Relaxed surfaces of Ag3Sc2V3O12 (Ia-3d)

Miller indices refer to the conventional cell with roughly a = 12.7 Å. A slab's termination, or an adsorbate's site, needn't be the most stable one. Unless it was free, the lattice is the bulk crystal's, which may come from another functional.

A (100) slab with Ag10V4O16 beyond the crystal's formula (Ag52O184Sc28V46, net moment 1.9 μB), relaxed in r2SCAN:
310
Lattice="17.9597 0 0 0 17.9597 0 0 0 29.6498" pbc="T T F"
O 5.496 6.242 7.634
O 7.974 7.228 7.634
Ag 2.005 2.527 8.474
Ag 11.465 10.943 8.474
O 13.878 4.119 8.55
V 6.735 6.735 8.566
O 17.552 9.35 8.55
O 1.337 0.485 8.657
O 12.132 12.985 8.657
O 12.618 15.658 8.841
O 0.851 15.771 8.841
O 8.957 0.234 8.983
O 4.513 13.236 8.983
O 2.151 4.696 9.081
Ag 12.061 5.099 9.099
Ag 1.409 8.371 9.099
O 11.319 8.773 9.081
Ag 12.944 2.125 9.168
Ag 0.526 11.345 9.168
O 16.559 4.776 9.279
O 14.87 8.694 9.279
O 6.189 0.425 9.421
O 7.281 13.044 9.421
O 7.274 5.334 9.625
O 10.182 6.063 9.561
O 3.288 7.407 9.561
O 6.196 8.136 9.625
V 12.178 14.333 9.666
V 1.291 17.096 9.666
V 15.05 4.097 9.806
V 16.38 9.372 9.806
V 7.812 0.759 10.014
V 5.657 12.711 10.014
Ag 2.753 14.489 10.066
Ag 10.717 16.94 10.066
O 15.301 2.465 10.175
Sc 8.917 4.394 10.249
V 2.918 5.821 10.163
V 10.552 7.649 10.163
Sc 4.553 9.076 10.249
O 16.129 11.005 10.175
O 10.473 14.64 10.196
O 2.997 16.789 10.196
Sc 4.473 0.171 10.338
Ag 16.735 0.912 10.286
O 7.974 2.511 10.291
Sc 0.301 4.57 10.296
Sc 13.169 8.899 10.296
O 5.496 10.959 10.291
Ag 14.694 12.558 10.286
Sc 8.997 13.298 10.338
Ag 5.848 3.581 10.426
Ag 7.621 9.889 10.426
O 11.67 0.936 10.477
O 10.735 3.452 10.533
O 2.735 10.018 10.533
O 1.8 12.534 10.477
O 3.565 1.941 10.571
O 9.905 11.528 10.571
O 0.912 2.705 10.766
O 12.558 10.764 10.766
O 13.364 14.077 11.035
O 0.106 17.353 11.035
O 4.221 5.174 11.086
O 9.248 8.295 11.086
O 14.374 4.926 11.199
O 1.537 5.957 11.179
O 11.933 7.513 11.179
O 17.056 8.544 11.199
O 5.436 13.683 11.455
Ag 15.715 15.715 11.498
O 8.034 17.747 11.455
V 11.281 2.194 11.552
Ag 6.735 6.735 11.577
Ag 15.715 6.735 11.555
V 2.189 11.276 11.552
V 2.279 2.266 11.703
V 11.191 11.203 11.703
Ag 6.735 15.715 11.715
O 17.132 4.51 11.999
O 14.297 8.96 11.999
O 17.851 14.457 12.043
O 13.579 16.972 12.043
O 8.839 5.116 12.112
O 4.631 8.354 12.112
O 8.264 13.546 12.16
O 5.206 17.883 12.16
Ag 14.63 1.018 12.344
Ag 16.799 12.452 12.344
O 12.758 2.647 12.372
O 0.712 10.822 12.372
O 2.714 14.425 12.549
O 10.756 17.005 12.549
O 1.93 0.876 12.614
O 11.539 12.593 12.614
O 10.037 1.772 12.693
O 16.979 1.776 12.709
O 5.388 2.712 12.683
O 11.577 5.193 12.69
O 1.893 8.277 12.69
O 8.082 10.757 12.683
O 3.433 11.698 12.693
O 14.451 11.694 12.709
O 2.642 3.549 12.766
O 10.828 9.92 12.766
Sc 13.503 4.475 13.055
Sc 17.927 8.995 13.055
Sc 13.435 13.523 13.057
Sc 0.035 17.907 13.057
Sc 4.444 4.542 13.196
Sc 9.026 8.928 13.196
V 1.097 14.624 13.194
V 12.373 16.805 13.194
V 16.838 3.385 13.268
V 10.047 5.455 13.323
V 3.423 8.015 13.323
V 14.592 10.085 13.268
Sc 4.456 13.481 13.276
Sc 9.014 17.948 13.276
V 5.584 1.14 13.37
V 7.885 12.33 13.37
Ag 10.039 14.72 13.411
Ag 3.431 16.71 13.411
Ag 7.89 3.245 13.46
Ag 1.081 5.756 13.502
Ag 12.389 7.714 13.502
Ag 5.58 10.225 13.46
O 15.205 14.433 13.637
O 16.224 16.997 13.637
O 6.24 5.45 13.691
O 7.229 8.02 13.691
O 15.227 3.55 13.795
O 3.503 6.338 13.765
O 9.967 7.132 13.765
O 16.202 9.92 13.795
O 12.427 15.161 13.791
O 1.042 16.268 13.791
O 7.197 0.997 13.887
O 14.428 6.263 13.882
O 17.002 7.206 13.882
O 6.273 12.473 13.887
O 5.452 15.242 13.947
O 8.018 16.188 13.947
O 12.638 0 14.439
O 0.832 13.47 14.439
O 0.02 3.747 14.512
O 13.45 9.722 14.512
O 4.457 0.868 14.612
O 9.779 4.374 14.622
O 3.691 9.096 14.622
O 9.013 12.601 14.612
V 6.735 6.735 14.745
V 15.715 15.715 14.669
Ag 2.245 2.149 14.825
Ag 11.225 2.167 14.825
Ag 2.245 11.303 14.825
Ag 11.225 11.321 14.825
V 15.715 6.735 14.904
O 0.033 0.868 15.037
O 12.671 4.374 15.027
O 0.799 9.096 15.027
O 13.437 12.601 15.037
V 6.735 15.715 14.981
O 4.47 3.747 15.138
O 9 9.722 15.138
O 9.812 0 15.211
O 3.658 13.47 15.211
O 16.998 15.242 15.703
O 14.432 16.188 15.703
O 15.253 0.997 15.763
O 8.022 6.263 15.768
O 5.448 7.206 15.768
O 16.177 12.473 15.763
O 7.222 3.55 15.854
O 0.987 6.338 15.885
O 12.483 7.132 15.885
O 6.247 9.92 15.854
O 10.022 15.161 15.859
O 3.447 16.268 15.859
O 16.209 5.45 15.958
O 15.22 8.02 15.958
O 7.244 14.433 16.013
O 6.225 16.997 16.013
Ag 3.409 5.756 16.147
Ag 10.061 7.714 16.147
Ag 14.56 3.245 16.19
Ag 16.869 10.225 16.19
Ag 12.41 14.72 16.239
Ag 1.059 16.71 16.239
V 16.865 1.14 16.279
V 12.402 5.455 16.327
V 1.067 8.015 16.327
V 14.564 12.33 16.279
V 5.612 3.385 16.382
V 7.858 10.085 16.382
Sc 0.034 13.481 16.374
Sc 13.436 17.948 16.374
Sc 0.046 4.542 16.454
Sc 13.424 8.928 16.454
V 3.393 14.624 16.456
V 10.076 16.805 16.456
Sc 8.947 4.475 16.595
Sc 4.523 8.995 16.595
Sc 9.015 13.523 16.593
Sc 4.455 17.907 16.593
O 5.471 1.776 16.941
O 1.848 3.549 16.884
O 11.622 9.92 16.884
O 7.999 11.694 16.941
O 2.56 0.876 17.036
O 12.413 1.772 16.957
O 17.062 2.712 16.967
O 10.873 5.193 16.959
O 2.597 8.277 16.959
O 14.368 10.757 16.967
O 1.057 11.698 16.957
O 10.91 12.593 17.036
O 1.776 14.425 17.101
O 11.694 17.005 17.101
Ag 7.82 1.018 17.306
O 9.692 2.647 17.278
O 3.778 10.822 17.278
Ag 5.65 12.452 17.306
O 13.61 5.116 17.537
O 17.819 8.354 17.537
O 14.185 13.546 17.49
O 17.244 17.883 17.49
O 4.599 14.457 17.607
O 8.871 16.972 17.607
O 5.317 4.51 17.651
O 8.153 8.96 17.651
V 2.211 2.266 17.947
V 11.258 11.203 17.947
Ag 15.715 15.715 17.935
V 11.169 2.194 18.098
Ag 6.735 6.735 18.095
Ag 15.715 6.735 18.073
V 2.301 11.276 18.098
O 17.014 13.683 18.195
Ag 6.735 15.715 18.152
O 14.416 17.747 18.195
O 8.076 4.926 18.451
O 2.953 5.957 18.471
O 10.517 7.513 18.471
O 5.394 8.544 18.451
O 0.268 5.174 18.563
O 13.201 8.295 18.563
O 9.086 14.077 18.615
O 4.384 17.353 18.615
O 3.578 2.705 18.884
O 9.892 10.764 18.884
O 0.925 1.941 19.079
O 11.714 3.452 19.117
O 1.755 10.018 19.117
O 12.544 11.528 19.079
O 10.78 0.936 19.173
Ag 16.601 3.581 19.224
Ag 14.828 9.889 19.224
O 2.69 12.534 19.173
Sc 0.017 0.171 19.312
Sc 13.453 13.298 19.312
Ag 5.714 0.912 19.363
O 14.476 2.511 19.359
Sc 13.533 4.394 19.401
Sc 4.189 4.57 19.354
Sc 9.281 8.899 19.354
Sc 17.896 9.076 19.401
O 16.953 10.959 19.359
Ag 7.755 12.558 19.363
O 7.149 2.465 19.475
V 1.572 5.821 19.487
V 11.898 7.649 19.487
O 6.321 11.005 19.475
O 11.977 14.64 19.453
O 1.493 16.789 19.453
V 14.637 0.759 19.636
V 16.792 12.711 19.636
Ag 1.737 14.489 19.584
Ag 11.733 16.94 19.584
V 7.4 4.097 19.844
V 6.07 9.372 19.844
O 15.176 5.334 20.025
O 16.253 8.136 20.025
V 10.271 14.333 19.984
V 3.199 17.096 19.984
O 12.268 6.063 20.088
O 1.202 7.407 20.088
O 16.261 0.425 20.229
O 15.169 13.044 20.229
O 5.89 4.776 20.371
O 7.579 8.694 20.371
Ag 9.506 2.125 20.482
Ag 3.964 11.345 20.482
O 2.339 4.696 20.568
Ag 10.389 5.099 20.551
Ag 3.081 8.371 20.551
O 11.131 8.773 20.568
O 13.493 0.234 20.667
O 17.936 13.236 20.667
O 9.831 15.658 20.809
O 3.639 15.771 20.809
O 3.153 0.485 20.993
O 10.317 12.985 20.993
O 8.572 4.119 21.1
V 15.715 6.735 21.084
O 4.898 9.35 21.1
Ag 2.485 2.527 21.175
Ag 10.985 10.943 21.175
O 16.953 6.242 22.016
O 14.476 7.228 22.016

A (100) slab with Ag14V10O40 beyond the crystal's formula (Ag26O88Sc8V22), relaxed in r2SCAN:
144
Lattice="12.6994 0 0 0 12.6994 0 0 0 27.5994" pbc="T T F"
Ag 6.35 3.175 7.531
Ag 0 9.525 7.531
O 4.246 2.44 7.885
O 8.454 3.909 7.885
O 2.104 8.79 7.885
O 10.595 10.259 7.885
O 2.009 0.703 8.136
O 10.691 5.646 8.136
O 4.341 7.053 8.136
O 8.359 11.996 8.136
V 3.164 1.749 8.919
V 9.535 4.601 8.919
V 3.186 8.099 8.919
V 9.514 10.95 8.919
O 6.964 1.926 9.53
O 5.735 4.423 9.53
O 12.085 8.276 9.53
O 0.615 10.773 9.53
Ag 8.562 0.678 9.654
Ag 4.137 5.672 9.654
Ag 10.487 7.028 9.654
Ag 2.213 12.022 9.654
O 3.86 0.44 9.889
O 8.84 5.91 9.889
O 2.49 6.79 9.889
O 10.209 12.259 9.889
O 2.463 2.881 10.074
O 10.236 3.469 10.074
O 3.887 9.231 10.074
O 8.813 9.818 10.074
Ag 0 3.175 10.477
Ag 6.35 9.525 10.477
V 6.35 3.175 10.559
V 0 9.525 10.559
O 0.554 0.79 11.32
O 12.146 5.559 11.32
O 5.796 7.14 11.32
O 6.903 11.909 11.32
O 8.793 1.303 11.569
O 5.121 2.52 11.565
O 7.579 3.829 11.565
O 3.906 5.047 11.569
O 10.256 7.652 11.569
O 1.229 8.87 11.565
O 11.471 10.179 11.565
O 2.443 11.397 11.569
Sc 3.125 3.099 12.048
Sc 9.574 3.251 12.048
Sc 3.225 9.448 12.048
Sc 9.475 9.601 12.048
Ag 11.153 0.003 12.08
Ag 1.547 6.347 12.08
Ag 7.896 6.353 12.08
Ag 4.803 12.696 12.08
V 1.551 0.046 12.407
V 11.148 6.304 12.407
V 4.798 6.396 12.407
V 7.901 12.653 12.407
O 11.43 2.636 12.777
O 1.27 3.714 12.777
O 7.62 8.986 12.777
O 5.08 10.064 12.777
O 2.736 1.204 12.881
O 9.963 5.146 12.881
O 3.614 7.554 12.881
O 9.086 11.495 12.881
O 6.943 0.612 13.661
O 5.757 5.737 13.661
O 12.106 6.962 13.661
O 0.593 12.087 13.661
V 0 3.175 13.8
Ag 6.35 3.175 13.8
Ag 0 9.525 13.8
V 6.35 9.525 13.8
O 8.912 2.582 13.939
O 3.787 3.768 13.939
O 10.137 8.932 13.939
O 2.562 10.118 13.939
O 10.729 0.439 14.719
O 1.971 5.911 14.719
O 8.321 6.788 14.719
O 4.379 12.261 14.719
O 0.539 1.905 14.822
O 12.16 4.445 14.822
O 5.811 8.255 14.822
O 6.889 10.794 14.822
V 9.571 1.623 15.192
V 3.129 4.726 15.192
V 9.479 7.973 15.192
V 3.221 11.076 15.192
Ag 3.172 1.628 15.519
Ag 9.528 4.722 15.519
Ag 3.178 7.978 15.519
Ag 9.522 11.071 15.519
Sc 12.623 0.05 15.551
Sc 0.076 6.3 15.551
Sc 6.426 6.399 15.551
Sc 6.274 12.65 15.551
O 8.222 0.731 16.031
O 5.695 1.946 16.035
O 7.004 4.404 16.035
O 4.478 5.618 16.031
O 10.827 7.081 16.031
O 0.654 8.296 16.035
O 12.045 10.753 16.035
O 1.872 11.968 16.031
O 10.315 2.621 16.28
O 2.385 3.729 16.28
O 8.734 8.971 16.28
O 3.965 10.078 16.28
V 6.35 3.175 17.041
V 0 9.525 17.041
Ag 0 3.175 17.123
Ag 6.35 9.525 17.123
O 12.406 0.712 17.525
O 0.294 5.638 17.525
O 6.644 7.062 17.525
O 6.056 11.988 17.525
O 3.615 0.685 17.711
O 9.085 5.665 17.711
O 2.735 7.035 17.711
O 9.965 12.015 17.711
Ag 8.847 0.962 17.946
Ag 3.853 5.387 17.946
Ag 10.202 7.312 17.946
Ag 2.497 11.737 17.946
O 7.598 2.56 18.069
O 5.101 3.789 18.069
O 11.451 8.91 18.069
O 1.248 10.139 18.069
V 11.274 0.011 18.68
V 1.426 6.339 18.68
V 7.776 6.36 18.68
V 4.924 12.689 18.68
O 10.228 1.166 19.463
O 2.472 5.184 19.463
O 8.821 7.516 19.463
O 3.878 11.533 19.463
O 5.615 1.071 19.714
O 7.084 5.279 19.714
O 0.735 7.42 19.714
O 11.965 11.629 19.714
Ag 6.35 3.175 20.069
Ag 0 9.525 20.069

A (100) slab with AgSc2V3O12 beyond the crystal's formula (Ag22O96Sc16V24, net moment 1.6 μB), relaxed in r2SCAN:
158
Lattice="12.6994 0 0 0 12.6994 0 0 0 29.6498" pbc="T T F"
O 0.632 9.417 7.303
O 12.606 11.857 8.159
O 5.8 12.534 8.531
Ag 12.161 7.462 8.617
V 0.047 10.232 8.576
O 0.895 5.94 8.655
O 6.824 6.37 8.669
O 11.199 9.337 9.024
O 10.768 1.53 9.138
Ag 7.718 12.035 9.073
Ag 4.911 7.03 9.176
Ag 0.647 0.709 9.359
O 3.92 1.603 9.368
O 8.83 4.604 9.366
O 2.88 7.769 9.439
O 9.677 11.553 9.624
V 4.872 0.227 9.847
V 7.927 6.006 9.861
V 1.905 6.378 9.899
O 1.205 10.097 9.915
O 8.945 7.399 10.138
Sc 9.514 9.391 10.141
V 10.465 0.271 10.247
Sc 9.82 3.109 10.219
O 2.989 5.04 10.188
O 3.868 11.58 10.238
Sc 3.132 9.658 10.327
Sc 3.085 3.06 10.351
O 1.209 2.448 10.54
O 7.575 9.971 10.492
O 5.094 8.906 10.579
O 11.581 3.827 10.792
O 5.913 0.7 11.202
O 9.422 1.246 11.209
O 11.867 12.496 11.158
O 6.969 5.558 11.261
O 0.922 6.805 11.252
Ag 6.66 3.036 11.617
Ag 12.634 9.287 11.593
V 6.363 9.45 11.568
V 0.113 3.161 11.714
O 8.999 3.745 12.023
O 10.219 9.8 11.98
O 3.849 2.649 12.123
O 2.722 9.056 12.198
O 1.975 0.596 12.641
O 0.917 4.369 12.618
O 7.003 8.211 12.596
O 5.725 10.715 12.563
O 8.317 11.792 12.64
O 4.486 6.873 12.704
O 12.178 1.992 12.79
O 10.9 5.694 12.753
Sc 0.147 6.306 13.128
Sc 6.452 6.254 13.115
Sc 6.41 12.608 13.052
Sc 0.008 12.661 13.093
V 9.593 10.882 13.237
V 3.227 1.528 13.315
V 9.62 4.699 13.302
Ag 9.574 7.788 13.287
Ag 3.354 4.73 13.441
V 3.307 7.906 13.364
Ag 3.237 11.078 13.392
Ag 9.469 1.444 13.473
O 12.254 8.242 13.706
O 0.654 10.771 13.735
O 4.471 0.444 13.813
O 5.844 4.322 13.841
O 10.807 11.996 13.759
O 6.935 1.823 13.851
O 8.362 5.728 13.874
O 2.036 6.863 13.913
O 10.155 3.601 14.519
O 9.028 9.911 14.519
O 2.655 2.519 14.575
O 3.947 8.854 14.625
Ag 12.693 3.181 14.825
Ag 6.452 9.422 14.825
V 0.102 9.502 14.764
V 6.372 3.073 14.886
O 7.02 11.927 15.026
O 0.655 0.519 15.075
O 12.273 5.719 15.13
O 5.963 6.846 15.131
O 9.011 1.139 15.736
O 10.147 7.513 15.776
O 1.352 8.939 15.799
O 11.553 10.031 15.808
O 2.73 11.403 15.838
O 5.103 2.521 15.915
O 7.632 3.62 15.944
O 3.878 5.067 15.891
Ag 1.731 6.405 16.177
Ag 11.144 12.521 16.208
V 11.175 6.254 16.347
V 1.646 12.647 16.335
Ag 4.796 12.637 16.259
V 7.969 12.567 16.286
V 4.993 6.281 16.413
Ag 8.086 6.301 16.364
Sc 9.568 3.028 16.521
Sc 9.62 9.423 16.535
Sc 3.213 3.167 16.557
Sc 3.266 9.463 16.598
O 1.182 3.696 16.86
O 10.18 4.974 16.896
O 9.001 11.388 16.946
O 2.579 1.2 17.009
O 11.505 2.258 17.031
O 4.082 7.557 17.01
O 7.663 8.872 17.054
O 5.159 10.149 17.087
O 6.819 0.454 17.451
O 0.526 12.026 17.527
O 12.128 6.875 17.626
O 6.074 5.655 17.67
V 0.014 3.062 17.936
Ag 0.138 9.214 18.033
Ag 6.588 3.241 18.057
V 6.425 9.511 18.082
O 9.07 2.251 18.397
O 1.928 6.453 18.441
O 10.316 8.905 18.389
O 2.476 9.961 18.449
O 3.378 4.008 18.492
O 12.047 4.293 18.858
O 0.727 1.966 19.11
O 6.968 10.781 19.07
O 5.904 8.3 19.158
Sc 6.217 0.043 19.323
Sc 0.115 0.089 19.3
V 2.903 5.409 19.403
Sc 0.066 6.054 19.431
O 4.295 12.007 19.411
O 10.835 0.186 19.463
Sc 6.482 6.36 19.509
O 8.475 6.929 19.511
O 5.778 1.97 19.735
V 9.497 1.27 19.751
V 9.868 7.947 19.789
V 2.95 11.003 19.803
O 4.321 6.198 20.026
O 8.106 0.295 20.212
Ag 2.466 2.529 20.29
O 11.269 7.044 20.284
O 1.573 11.954 20.283
O 1.644 5.107 20.511
Ag 8.842 10.962 20.474
O 6.537 4.676 20.626
Ag 3.839 8.157 20.577
O 9.934 2.281 20.995
Ag 8.412 3.712 21.035
O 9.503 9.05 20.981
V 5.642 3.129 21.074
O 3.344 10.076 21.12
O 4.017 3.268 21.491
O 6.457 2.543 22.347

A (100) slab with Ag2Sc4V6O22 beyond the crystal's formula (Ag44O190Sc32V48), relaxed in r2SCAN:
314
Lattice="17.9597 0 0 0 17.9597 0 0 0 29.6498" pbc="T T F"
O 6.752 7.1 7.221
O 15.817 16.35 7.179
O 9.097 7.897 8.511
O 12.681 13.821 8.532
O 13.844 3.948 8.598
O 4.866 13.037 8.58
Ag 14.772 13.849 8.567
V 16.505 16.204 8.615
O 8.692 0.404 8.729
V 7.41 7.181 8.652
O 17.844 9.306 8.66
O 0.002 17.042 8.669
O 4.171 4.755 8.759
Ag 1.712 8.318 9.043
O 16.758 14.422 9.007
Ag 3.163 14.087 9.067
Ag 10.557 17.418 9.117
O 2.515 17.735 9.061
Ag 12.062 4.824 9.242
O 16.47 3.95 9.34
O 15.164 9.599 9.305
O 6.021 0.338 9.37
O 7.542 5.589 9.388
O 3.724 7.465 9.392
O 7.446 12.97 9.392
O 12.546 16.483 9.403
O 11.762 8.227 9.705
O 6.516 8.28 9.7
O 1.399 15.007 9.676
Ag 5.632 3.373 9.767
O 10.286 5.863 9.836
V 10.188 7.559 9.843
V 16.816 9.835 9.838
V 12.269 14.797 9.806
V 7.604 0.774 9.906
V 14.848 3.589 9.856
V 3.52 5.771 9.859
V 5.808 12.655 9.878
O 15.412 16.955 9.861
O 1.801 5.464 10.025
Ag 17.036 0.99 10.119
O 10.565 14.569 10.121
V 1.616 16.694 10.09
Sc 4.174 0.076 10.197
O 14.695 1.888 10.237
O 7.699 2.546 10.241
Sc 13.439 9.298 10.152
O 17.113 11.507 10.18
Sc 0.086 13.377 10.161
Sc 0.206 4.311 10.274
Sc 8.822 4.295 10.319
Sc 4.683 9.052 10.283
O 5.608 10.959 10.252
Sc 13.719 17.955 10.272
Ag 7.863 10.088 10.417
Sc 9.106 13.281 10.37
O 10.606 3.328 10.519
O 11.852 0.938 10.592
O 0.961 2.535 10.618
O 2.845 9.917 10.582
O 12.512 10.958 10.614
O 9.842 11.45 10.604
O 1.877 12.426 10.567
O 3.622 1.934 10.733
O 14.444 4.657 11.214
O 9.331 8.1 11.218
O 17.067 8.779 11.24
O 13.242 14.356 11.167
O 3.032 16.627 11.163
O 0.421 17.298 11.243
O 4.418 5.474 11.328
O 5.431 13.692 11.257
O 8.03 17.739 11.283
V 11.254 2.161 11.585
Ag 6.636 6.513 11.582
Ag 15.755 6.736 11.555
V 2.338 11.177 11.601
Ag 15.823 15.544 11.584
Ag 6.45 15.845 11.599
V 2.281 2.304 11.708
V 11.198 11.192 11.654
O 5.313 0.013 12.028
O 14.144 8.864 11.967
O 17.825 14.141 12.018
O 17.292 4.576 12.053
O 8.803 5.103 12.147
O 4.655 8.274 12.128
O 13.592 17.237 12.139
O 8.301 13.506 12.173
O 9.956 1.689 12.627
O 12.578 2.711 12.563
O 2.58 3.742 12.609
O 11.627 5.368 12.623
O 0.988 10.729 12.606
O 3.686 11.607 12.614
O 14.339 11.615 12.628
O 11.496 12.584 12.605
O 10.79 16.954 12.626
O 17.055 1.786 12.658
O 5.421 2.745 12.688
O 1.842 7.985 12.656
O 10.924 9.841 12.685
O 8.135 10.73 12.734
O 2.628 14.217 12.735
O 1.91 1.04 12.796
Sc 13.505 4.486 13.049
Sc 13.423 13.5 13.008
Sc 0.019 8.951 13.063
Sc 4.529 13.438 13.119
Sc 8.962 17.888 13.116
Sc 4.471 4.531 13.16
Sc 9.068 8.896 13.208
V 14.532 10.045 13.223
Sc 0.106 17.912 13.167
V 5.612 1.135 13.274
V 16.89 3.368 13.27
V 10.074 5.502 13.3
Ag 1.118 5.706 13.34
Ag 12.365 7.738 13.334
V 3.417 7.886 13.31
Ag 16.82 12.25 13.271
V 1.06 14.462 13.282
V 12.354 16.83 13.288
Ag 14.65 1.099 13.378
V 7.932 12.313 13.387
Ag 10.068 14.676 13.411
Ag 3.413 16.687 13.432
Ag 7.832 3.279 13.452
Ag 5.629 10.113 13.469
O 15.219 14.403 13.644
O 7.258 8.013 13.739
O 16.238 16.996 13.733
O 7.25 0.971 13.838
O 15.256 3.526 13.784
O 6.277 5.437 13.809
O 14.396 6.278 13.79
O 16.964 7.217 13.809
O 16.16 9.915 13.751
O 12.5 15.191 13.831
O 0.964 16.096 13.838
O 3.573 6.29 13.924
O 9.966 7.135 13.854
O 6.297 12.449 13.871
O 5.481 15.184 13.877
O 8.012 16.154 13.897
O 4.48 0.781 14.51
O 0.039 3.636 14.532
O 13.425 9.737 14.495
O 0.751 13.343 14.537
O 9.837 4.422 14.586
O 3.645 9.008 14.571
O 12.59 17.937 14.559
O 9.026 12.592 14.654
V 15.714 15.686 14.718
Ag 11.225 2.188 14.825
Ag 2.245 2.268 14.825
V 6.768 6.743 14.812
V 15.682 6.743 14.838
Ag 2.245 11.221 14.825
Ag 11.225 11.286 14.825
V 6.736 15.686 14.932
O 13.424 12.592 14.995
O 0.01 0.781 15.14
O 4.451 3.636 15.118
O 12.612 4.422 15.063
O 0.845 9.008 15.079
O 3.739 13.343 15.113
O 9.859 17.937 15.091
O 9.025 9.737 15.155
O 0.917 6.29 15.726
O 15.2 0.971 15.811
O 16.173 5.437 15.841
O 12.484 7.135 15.796
O 5.485 7.217 15.841
O 16.152 12.449 15.779
O 9.95 15.191 15.819
O 16.969 15.184 15.773
O 3.526 16.096 15.812
O 14.438 16.154 15.752
O 7.193 3.526 15.866
O 8.054 6.278 15.859
O 15.192 8.013 15.911
O 6.289 9.915 15.899
O 6.211 16.996 15.917
O 7.23 14.403 16.006
Ag 14.618 3.279 16.197
Ag 16.821 10.113 16.181
Ag 12.382 14.676 16.239
Ag 1.076 16.687 16.218
Ag 7.8 1.099 16.272
V 12.376 5.502 16.35
Ag 3.372 5.706 16.31
Ag 10.084 7.738 16.316
V 1.073 7.886 16.339
V 14.518 12.313 16.262
V 16.838 1.135 16.376
V 5.56 3.368 16.38
Sc 13.381 8.896 16.442
V 7.918 10.045 16.427
Ag 5.63 12.25 16.379
V 3.43 14.462 16.367
V 10.096 16.83 16.362
Sc 0.019 4.531 16.49
Sc 17.921 13.438 16.531
Sc 4.383 17.912 16.483
Sc 13.488 17.888 16.534
Sc 8.945 4.486 16.601
Sc 4.471 8.951 16.587
Sc 9.027 13.5 16.642
O 2.58 1.04 16.854
O 14.315 10.73 16.916
O 1.862 14.217 16.915
O 12.494 1.689 17.023
O 5.394 1.786 16.992
O 17.029 2.745 16.962
O 1.909 3.742 17.041
O 10.822 5.368 17.027
O 2.648 7.985 16.994
O 11.526 9.841 16.965
O 3.502 10.729 17.044
O 0.804 11.607 17.036
O 8.11 11.615 17.022
O 10.954 12.584 17.044
O 11.66 16.954 17.024
O 9.872 2.711 17.087
O 13.646 5.103 17.502
O 17.795 8.274 17.522
O 14.149 13.506 17.477
O 8.857 17.237 17.51
O 17.137 0.013 17.622
O 5.157 4.576 17.597
O 4.624 14.141 17.632
O 8.306 8.864 17.683
V 2.209 2.304 17.942
V 2.152 11.177 18.049
V 11.251 11.192 17.996
V 11.195 2.161 18.065
Ag 15.814 6.513 18.067
Ag 6.695 6.736 18.095
Ag 6.626 15.544 18.066
Ag 16 15.845 18.051
O 0.072 5.474 18.322
O 8.006 4.657 18.436
O 13.119 8.1 18.431
O 5.383 8.779 18.41
O 17.018 13.692 18.393
O 4.069 17.298 18.407
O 14.42 17.739 18.367
O 9.208 14.356 18.483
O 1.458 16.627 18.487
O 0.868 1.934 18.917
O 3.529 2.535 19.032
O 9.938 10.958 19.036
O 12.608 11.45 19.046
O 10.597 0.938 19.058
O 11.843 3.328 19.131
O 1.645 9.917 19.068
O 2.613 12.426 19.083
Ag 14.587 10.088 19.233
Sc 13.628 4.295 19.33
Sc 13.344 13.281 19.28
O 7.755 1.888 19.412
O 14.75 2.546 19.409
Sc 4.284 4.311 19.375
Sc 17.767 9.052 19.367
O 16.842 10.959 19.398
Sc 8.731 17.955 19.377
Sc 0.316 0.076 19.453
Ag 5.413 0.99 19.53
Sc 9.011 9.298 19.498
O 5.336 11.507 19.47
Sc 4.404 13.377 19.488
O 11.885 14.569 19.529
O 2.689 5.464 19.624
V 2.874 16.694 19.56
V 14.846 0.774 19.744
V 7.601 3.589 19.794
V 0.969 5.771 19.79
O 12.163 5.863 19.814
V 12.262 7.559 19.807
V 5.634 9.835 19.812
V 16.641 12.655 19.772
V 10.181 14.797 19.844
O 7.038 16.955 19.789
Ag 16.818 3.373 19.883
O 10.688 8.227 19.945
O 15.933 8.28 19.95
O 3.091 15.007 19.973
O 9.903 16.483 20.246
O 16.428 0.338 20.28
O 5.98 3.95 20.31
O 14.908 5.589 20.262
O 0.766 7.465 20.258
O 7.286 9.599 20.344
O 15.003 12.97 20.258
Ag 10.387 4.824 20.407
Ag 11.893 17.418 20.533
Ag 2.778 8.318 20.607
Ag 1.327 14.087 20.583
O 5.691 14.422 20.643
O 1.975 17.735 20.589
O 13.758 0.404 20.92
O 0.319 4.755 20.891
V 15.04 7.181 20.998
O 4.606 9.306 20.989
V 5.944 16.204 21.035
O 4.488 17.042 20.981
O 8.605 3.948 21.052
O 13.352 7.897 21.139
O 17.583 13.037 21.07
Ag 7.677 13.849 21.083
O 9.769 13.821 21.118
O 15.698 7.1 22.429
O 6.633 16.35 22.471
